Relaxed structures from a DFT study of Cu on Ga's site at the Ga core of the 30° Shockley partial in GaAs (F-43m)

They can include metastable forms and reference structures, such as a clean host or a free molecule. Learned potentials proposed many of the starting structures, and made any amorphous part.

The defect in the dipole's cell (As288CuGa287, charge -2), relaxed in r2SCAN:
576
Lattice="21.4436 -19.6645 0.9696 20.3312 19.6645 -0.8532 0 0 16.0337" pbc="T T T"
As 12.494 9.413 -0.36
Ga 28.734 10.217 -0.286
As 17.198 6.134 -0.182
Ga 26.483 6.915 -0.203
As 19.493 9.393 -0.162
As 26.435 9.377 -0.209
Ga 14.832 10.221 -0.232
Ga 21.814 10.202 -0.157
As 14.856 12.679 -0.205
Ga 24.12 13.473 -0.15
As 21.912 2.851 -0.069
Ga 17.262 3.682 -0.116
Ga 24.226 3.659 -0.094
As 24.162 6.116 -0.149
Ga 19.523 6.939 -0.149
As 21.809 12.659 -0.122
Ga 17.189 13.491 -0.132
As 24.139 15.93 -0.076
Ga 22.027 0.399 0.047
As 17.252 15.946 -0.047
Ga 19.582 16.779 -0.02
As 12.968 -0.454 0.142
Ga 15.213 0.415 0.054
Ga 26.854 -2.848 0.237
Ga 12.985 -2.918 0.288
As 29.293 -6.928 0.401
As 31.641 -3.573 0.394
Ga 10.729 -6.309 0.47
Ga 31.622 -6.048 0.494
As 10.756 -3.896 0.477
As 8.392 -7.009 0.596
Ga 6.101 -2.9 0.719
Ga 34 -2.789 0.86
As 6.141 -0.424 0.859
Ga 3.903 0.445 0.965
As 41.225 -0.423 1.098
Ga 38.931 0.413 1.156
As 4.22 2.888 1.202
As 34.153 -0.356 1.274
Ga 6.579 3.692 1.266
As 6.635 6.15 1.369
Ga 34.408 3.713 1.516
As 34.504 6.169 1.52
As 32.119 2.993 1.58
Ga 8.98 6.938 1.557
Ga 29.947 6.977 1.611
Ga 11.328 10.265 1.618
As 11.426 2.813 1.683
As 13.689 6.135 1.722
As 29.89 9.428 1.698
As 9.583 -0.62 1.765
Ga 27.697 3.64 1.801
Ga 13.743 3.678 1.799
As 27.645 6.116 1.787
Ga 16.02 6.948 1.807
As 16.003 9.404 1.785
As 22.968 9.384 1.843
Ga 18.331 10.213 1.839
Ga 25.283 10.192 1.802
As 25.266 12.648 1.835
As 30.051 -0.39 1.948
As 18.431 2.858 1.912
As 25.379 2.856 1.92
Ga 20.748 3.668 1.922
As 20.684 6.122 1.864
Ga 23.004 6.927 1.852
As 18.343 12.669 1.874
Ga 20.664 13.486 1.893
Ga 25.521 0.406 2.007
As 20.712 15.942 1.976
Ga 23.028 16.774 1.957
As 16.275 -0.414 2.115
As 23.217 -0.421 2.051
Ga 11.765 0.399 2.076
Ga 18.575 0.409 2.07
As 18.725 -16.788 2.203
Ga 21.032 -15.96 2.173
As 21.1 -13.503 2.25
As 21.038 -3.687 2.191
Ga 16.406 -2.868 2.217
Ga 23.352 -2.87 2.191
Ga 16.466 -12.687 2.309
Ga 23.417 -12.684 2.261
As 16.493 -10.229 2.333
As 23.445 -10.227 2.289
Ga 18.797 -9.413 2.291
Ga 25.769 -9.409 2.332
As 18.783 -6.957 2.274
As 25.764 -6.954 2.306
Ga 21.093 -6.14 2.257
As 14.114 -3.704 2.308
As 28.052 -3.672 2.282
Ga 30.371 -2.789 2.317
Ga 14.152 -6.16 2.352
Ga 28.09 -6.123 2.378
Ga 9.556 -3.01 2.408
Ga 32.172 0.714 2.378
As 30.448 -10.251 2.484
Ga 11.87 -9.447 2.461
As 11.86 -6.999 2.497
As 32.792 -6.927 2.535
Ga 7.237 -6.203 2.615
As 7.251 -3.755 2.669
Ga 7.495 0.417 2.746
Ga 35.135 -6.142 2.757
As 35.19 -3.688 2.841
Ga 37.545 -2.884 2.937
As 2.836 -0.424 2.974
Ga 0.551 0.421 3.033
As 37.787 -0.434 3.143
Ga 35.5 0.376 3.236
As 7.796 2.832 3.259
As 35.618 2.859 3.451
Ga 33.366 6.968 3.545
Ga 10.168 3.592 3.609
Ga 31.136 3.813 3.635
As 10.163 6.078 3.594
As 12.495 9.411 3.65
As 31.042 6.241 3.659
Ga 12.493 6.938 3.7
Ga 28.743 10.219 3.713
As 14.925 2.857 3.847
As 28.854 2.87 3.831
As 17.192 6.126 3.828
Ga 26.486 6.93 3.783
As 19.494 9.392 3.845
As 26.438 9.39 3.797
Ga 14.829 10.224 3.777
As 14.848 12.685 3.806
As 21.912 2.853 3.939
Ga 17.254 3.672 3.897
Ga 24.221 3.663 3.91
As 24.168 6.12 3.856
Ga 19.518 6.936 3.86
Ga 21.815 10.205 3.85
As 21.82 12.664 3.884
Ga 17.181 13.49 3.881
Ga 24.136 13.483 3.856
As 24.184 15.945 3.929
Ga 22.06 0.402 4.043
Ga 28.925 0.398 3.973
As 17.236 15.945 3.972
Ga 19.564 16.775 3.994
As 19.763 -0.418 4.066
As 26.633 -0.416 4.057
Ga 15.055 0.412 4.088
As 22.184 -16.782 4.17
Ga 17.571 -15.97 4.23
Ga 24.51 -15.95 4.183
As 17.573 -3.692 4.218
As 24.53 -3.689 4.22
Ga 19.875 -2.87 4.186
Ga 26.85 -2.855 4.25
As 12.731 -0.434 4.199
As 17.632 -13.509 4.294
As 24.581 -13.495 4.268
Ga 19.937 -12.688 4.263
Ga 26.912 -12.679 4.332
As 19.96 -10.229 4.291
Ga 15.338 -9.423 4.348
Ga 22.274 -9.411 4.289
As 15.323 -6.969 4.34
As 22.262 -6.956 4.271
Ga 17.624 -6.146 4.279
Ga 24.582 -6.14 4.294
Ga 12.938 -2.885 4.301
As 13.043 -10.252 4.434
As 26.948 -10.219 4.351
As 29.298 -6.927 4.408
As 31.659 -3.574 4.398
Ga 29.283 -9.397 4.46
Ga 10.67 -6.145 4.487
Ga 31.629 -6.051 4.5
As 10.635 -3.661 4.501
As 8.383 -6.992 4.606
Ga 6.171 -2.901 4.722
As 6.419 -0.436 4.817
Ga 34.041 -2.837 4.853
Ga 4.092 0.418 4.937
Ga 32.254 0.642 4.853
As 41.157 -0.424 5.126
Ga 38.867 0.415 5.196
As 4.25 2.876 5.2
As 34.386 -0.432 5.271
Ga 6.596 3.682 5.259
As 6.645 6.143 5.365
Ga 34.506 3.736 5.477
As 34.526 6.183 5.537
As 32.225 2.968 5.635
Ga 8.985 6.938 5.558
Ga 11.328 10.265 5.626
As 11.383 2.789 5.714
As 13.677 6.117 5.735
Ga 29.917 6.985 5.692
As 29.888 9.43 5.711
Ga 13.721 3.654 5.816
Ga 27.689 3.67 5.818
As 27.622 6.131 5.796
Ga 16.012 6.938 5.815
As 15.999 9.396 5.791
Ga 18.329 10.207 5.846
Ga 25.279 10.187 5.811
As 25.259 12.642 5.85
As 18.435 2.857 5.919
As 25.38 2.856 5.922
Ga 20.75 3.668 5.931
As 20.686 6.121 5.871
Ga 23.005 6.927 5.858
As 22.965 9.383 5.852
As 18.345 12.664 5.879
Ga 20.666 13.484 5.896
As 30.24 -0.347 5.956
Ga 18.592 0.407 6.043
Ga 25.486 0.403 6.046
As 20.72 15.941 5.973
Ga 23.035 16.78 5.951
As 16.3 -0.421 6.061
As 23.192 -0.421 6.076
As 18.722 -16.787 6.218
Ga 21.032 -15.957 6.187
As 21.037 -3.687 6.205
Ga 16.407 -2.875 6.211
Ga 23.35 -2.87 6.204
As 21.098 -13.501 6.259
Ga 16.491 -12.678 6.315
Ga 23.414 -12.675 6.271
As 16.497 -10.224 6.346
As 23.447 -10.219 6.297
Ga 18.802 -9.41 6.302
Ga 25.772 -9.402 6.343
As 18.782 -6.955 6.288
As 25.773 -6.945 6.314
Ga 14.156 -6.168 6.346
Ga 21.093 -6.14 6.269
As 14.115 -3.712 6.286
As 28.074 -3.655 6.288
Ga 30.402 -2.771 6.319
Ga 11.623 0.387 6.272
Ga 11.874 -9.457 6.437
As 11.861 -7.009 6.436
Ga 28.102 -6.112 6.384
As 30.45 -10.252 6.49
As 32.79 -6.926 6.546
Ga 7.23 -6.215 6.634
Ga 9.522 -3.008 6.625
As 7.224 -3.772 6.717
Ga 35.132 -6.142 6.777
As 35.179 -3.687 6.876
As 2.876 -0.417 6.913
Ga 7.351 0.439 6.947
Ga 37.529 -2.875 6.957
Ga 0.585 0.421 6.989
As 37.718 -0.419 7.198
As 9.515 -0.613 7.256
Ga 35.418 0.44 7.327
As 7.757 2.859 7.288
As 35.605 2.897 7.473
Ga 10.146 3.61 7.631
As 10.154 6.088 7.606
Ga 33.369 6.976 7.566
Ga 31.097 3.712 7.671
As 31.066 6.17 7.676
Ga 12.489 6.94 7.709
As 12.495 9.412 7.658
Ga 28.73 10.211 7.729
As 28.815 2.884 7.846
As 17.197 6.133 7.835
Ga 26.473 6.922 7.813
As 26.43 9.379 7.808
Ga 14.832 10.219 7.785
As 14.857 12.677 7.812
Ga 29.002 0.44 7.92
As 14.944 2.854 7.853
As 21.915 2.851 7.948
Ga 17.258 3.682 7.901
Ga 24.229 3.663 7.924
As 24.158 6.118 7.867
Ga 19.522 6.939 7.868
As 19.492 9.393 7.855
Ga 21.812 10.203 7.86
As 21.808 12.659 7.895
Ga 17.19 13.489 7.885
Ga 24.119 13.473 7.867
As 24.139 15.93 7.942
As 26.695 -0.406 8.038
As 17.255 15.943 7.97
Ga 19.585 16.777 7.997
As 19.723 -0.416 8.084
Ga 15.212 0.414 8.07
Ga 22.028 0.399 8.065
As 22.2 -16.783 8.17
Ga 17.579 -15.965 8.243
Ga 24.523 -15.953 8.181
As 17.557 -3.687 8.229
As 24.539 -3.682 8.227
Ga 19.863 -2.868 8.196
As 12.966 -0.456 8.159
As 17.634 -13.505 8.308
As 24.586 -13.497 8.268
Ga 19.941 -12.686 8.274
Ga 26.918 -12.689 8.333
As 19.964 -10.228 8.301
Ga 22.278 -9.408 8.299
As 22.268 -6.953 8.279
Ga 17.612 -6.143 8.29
Ga 24.588 -6.135 8.302
Ga 12.984 -2.92 8.305
Ga 26.862 -2.85 8.254
As 13.023 -10.231 8.446
As 26.95 -10.226 8.357
Ga 15.329 -9.422 8.361
As 15.307 -6.965 8.352
As 29.294 -6.93 8.419
As 31.644 -3.58 8.413
Ga 29.282 -9.401 8.467
Ga 10.728 -6.311 8.487
Ga 31.624 -6.056 8.513
As 10.755 -3.899 8.493
As 8.391 -7.014 8.612
Ga 6.1 -2.897 8.736
Ga 34.005 -2.8 8.874
As 6.141 -0.422 8.876
Ga 3.903 0.446 8.983
As 41.233 -0.425 9.114
Ga 38.941 0.41 9.174
As 4.221 2.889 9.222
As 34.168 -0.365 9.282
Ga 6.58 3.692 9.284
As 6.635 6.149 9.386
Ga 34.487 3.731 9.516
As 34.52 6.179 9.556
Ga 8.98 6.937 9.574
Ga 11.328 10.263 9.635
As 11.425 2.813 9.7
As 32.191 2.988 9.685
As 13.689 6.134 9.739
Ga 29.923 6.975 9.704
As 29.89 9.424 9.713
As 9.582 -0.62 9.782
Ga 13.741 3.678 9.816
As 27.628 6.126 9.813
Ga 16.02 6.947 9.824
As 16.003 9.403 9.803
Ga 25.28 10.191 9.824
As 18.429 2.857 9.927
As 25.388 2.856 9.935
Ga 20.745 3.668 9.939
Ga 27.7 3.665 9.89
As 20.684 6.121 9.88
Ga 23.003 6.929 9.874
As 22.966 9.384 9.86
Ga 18.331 10.213 9.857
As 25.265 12.648 9.852
As 18.342 12.669 9.893
Ga 20.663 13.486 9.911
As 30.039 -0.402 9.979
Ga 25.526 0.404 10.037
As 20.712 15.942 9.995
Ga 23.027 16.774 9.975
As 16.274 -0.416 10.131
As 23.22 -0.418 10.069
Ga 11.764 0.398 10.093
Ga 18.574 0.408 10.087
As 18.74 -16.791 10.219
Ga 21.044 -15.959 10.188
As 21.041 -3.685 10.208
Ga 16.405 -2.87 10.234
Ga 23.355 -2.868 10.211
As 21.103 -13.503 10.268
Ga 16.487 -12.681 10.33
Ga 23.42 -12.683 10.278
As 23.446 -10.226 10.306
Ga 18.801 -9.411 10.308
Ga 25.77 -9.409 10.349
As 18.784 -6.956 10.291
As 25.765 -6.953 10.323
Ga 21.095 -6.138 10.274
As 14.113 -3.707 10.324
As 28.052 -3.672 10.303
Ga 30.375 -2.806 10.339
As 16.496 -10.226 10.353
Ga 14.151 -6.164 10.37
Ga 28.091 -6.125 10.395
Ga 9.555 -3.01 10.425
Ga 32.178 0.648 10.399
As 30.448 -10.252 10.501
Ga 11.874 -9.454 10.487
As 11.858 -7.005 10.513
As 32.793 -6.928 10.554
Ga 7.235 -6.202 10.63
As 7.25 -3.755 10.685
Ga 35.136 -6.143 10.774
Ga 7.495 0.418 10.764
As 35.191 -3.69 10.859
Ga 37.547 -2.887 10.953
As 2.837 -0.424 10.992
Ga 0.551 0.421 11.053
As 37.795 -0.437 11.158
Ga 35.509 0.371 11.25
As 7.796 2.832 11.277
As 35.627 2.853 11.467
Ga 10.168 3.592 11.626
As 10.163 6.077 11.611
Ga 33.369 6.968 11.592
Ga 31.139 3.816 11.749
As 31.046 6.243 11.714
Ga 12.493 6.938 11.717
As 12.495 9.411 11.668
Ga 28.742 10.22 11.738
As 17.192 6.126 11.844
Ga 26.486 6.929 11.836
As 26.437 9.389 11.816
Ga 14.829 10.225 11.795
As 14.848 12.685 11.824
As 14.925 2.856 11.863
As 28.858 2.873 11.884
Ga 17.254 3.672 11.913
Ga 24.222 3.663 11.935
As 24.167 6.12 11.874
Ga 19.518 6.936 11.878
As 19.494 9.392 11.862
Ga 21.815 10.205 11.87
As 21.82 12.664 11.902
Ga 17.181 13.491 11.9
Ga 24.135 13.483 11.874
As 24.183 15.945 11.947
Ga 28.932 0.399 12.017
As 21.913 2.853 11.951
As 17.234 15.945 11.992
Ga 19.562 16.776 12.012
As 19.764 -0.418 12.082
As 26.638 -0.413 12.084
Ga 15.055 0.412 12.105
Ga 22.061 0.402 12.063
As 22.184 -16.782 12.19
Ga 17.577 -15.971 12.238
Ga 24.509 -15.95 12.202
As 17.573 -3.692 12.235
As 24.531 -3.688 12.238
Ga 19.875 -2.87 12.203
As 12.731 -0.434 12.215
As 17.632 -13.509 12.318
As 24.581 -13.495 12.286
Ga 19.937 -12.688 12.281
Ga 26.912 -12.679 12.349
As 19.96 -10.229 12.309
Ga 22.274 -9.41 12.307
As 22.262 -6.955 12.288
Ga 17.624 -6.146 12.297
Ga 24.583 -6.139 12.312
Ga 12.938 -2.885 12.317
Ga 26.851 -2.854 12.273
As 26.948 -10.219 12.368
Ga 15.338 -9.422 12.371
As 15.323 -6.969 12.358
As 29.297 -6.926 12.426
As 31.657 -3.573 12.42
As 13.044 -10.252 12.459
Ga 29.283 -9.397 12.477
Ga 10.67 -6.145 12.504
Ga 31.628 -6.05 12.518
As 10.635 -3.662 12.516
As 8.382 -6.992 12.618
Ga 6.17 -2.901 12.738
As 6.418 -0.436 12.834
Ga 34.04 -2.828 12.869
Ga 32.279 0.714 12.874
Ga 4.092 0.418 12.955
As 41.153 -0.424 13.144
Ga 38.862 0.416 13.218
As 4.249 2.876 13.219
As 34.382 -0.425 13.28
Ga 6.595 3.682 13.277
As 6.645 6.144 13.382
Ga 34.451 3.716 13.478
As 34.516 6.172 13.575
Ga 8.985 6.938 13.575
Ga 11.328 10.267 13.643
As 11.384 2.789 13.731
As 32.194 2.978 13.732
As 29.887 9.439 13.727
Ga 13.723 3.654 13.833
As 13.677 6.117 13.752
As 27.639 6.12 13.823
Ga 16.012 6.938 13.832
Ga 29.94 6.992 13.782
As 16 9.396 13.809
Ga 25.281 10.187 13.833
As 18.437 2.858 13.934
As 25.376 2.856 13.938
Ga 27.701 3.649 13.912
Ga 20.752 3.668 13.947
As 20.687 6.121 13.887
Ga 23.007 6.926 13.88
As 22.967 9.381 13.869
Ga 18.33 10.208 13.863
As 25.261 12.642 13.866
As 18.345 12.664 13.896
Ga 20.666 13.485 13.914
As 30.264 -0.323 13.983
As 20.719 15.942 13.991
Ga 23.034 16.78 13.968
As 16.3 -0.419 14.078
As 23.192 -0.423 14.094
Ga 18.593 0.408 14.059
Ga 25.486 0.407 14.076
As 18.709 -16.786 14.238
Ga 21.021 -15.958 14.204
As 21.035 -3.688 14.222
Ga 16.408 -2.873 14.227
Ga 23.347 -2.871 14.222
As 21.095 -13.501 14.278
Ga 16.473 -12.683 14.337
Ga 23.412 -12.676 14.288
As 23.445 -10.22 14.315
Ga 18.799 -9.411 14.319
As 18.782 -6.956 14.305
As 25.773 -6.944 14.332
Ga 21.092 -6.141 14.286
As 14.117 -3.708 14.302
As 28.076 -3.651 14.308
Ga 30.398 -2.747 14.334
Ga 11.624 0.387 14.289
As 16.496 -10.226 14.367
Ga 25.771 -9.401 14.36
Ga 14.157 -6.164 14.364
Ga 28.102 -6.108 14.401
As 30.45 -10.252 14.507
Ga 11.872 -9.45 14.465
As 11.863 -7.004 14.452
As 32.789 -6.925 14.564
Ga 9.523 -3.008 14.642
Ga 7.231 -6.216 14.65
As 7.225 -3.773 14.732
Ga 35.13 -6.137 14.794
As 35.174 -3.683 14.894
As 2.873 -0.416 14.93
Ga 37.523 -2.87 14.975
Ga 0.581 0.421 15.007
Ga 7.352 0.438 14.964
As 37.701 -0.414 15.216
As 9.516 -0.613 15.272
Ga 35.4 0.46 15.347
As 7.758 2.858 15.305
As 35.572 2.912 15.495
Ga 10.147 3.61 15.648
As 10.154 6.089 15.623
Ga 33.302 6.982 15.585
Cu 31.086 3.732 15.655
As 31.072 6.075 15.691
Ga 12.489 6.941 15.726
Ga 28.992 0.509 15.932
As 14.947 2.855 15.87
As 28.91 2.923 15.872
As 19.723 -0.415 16.1
As 26.704 -0.41 16.056
As 22.191 -16.783 16.187
Ga 24.517 -15.953 16.198
As 17.559 -3.683 16.246
As 24.535 -3.687 16.243
Ga 19.863 -2.866 16.212
Ga 17.546 -15.968 16.263
As 17.626 -13.508 16.326
As 24.584 -13.497 16.285
Ga 19.931 -12.689 16.292
As 19.96 -10.231 16.318
Ga 22.274 -9.411 16.317
As 22.265 -6.957 16.296
Ga 17.615 -6.138 16.307
Ga 24.584 -6.138 16.319
Ga 26.917 -12.689 16.35
As 26.949 -10.226 16.374
Ga 15.327 -9.412 16.377
As 15.312 -6.956 16.369
As 13.03 -10.221 16.464
Ga 29.281 -9.4 16.484
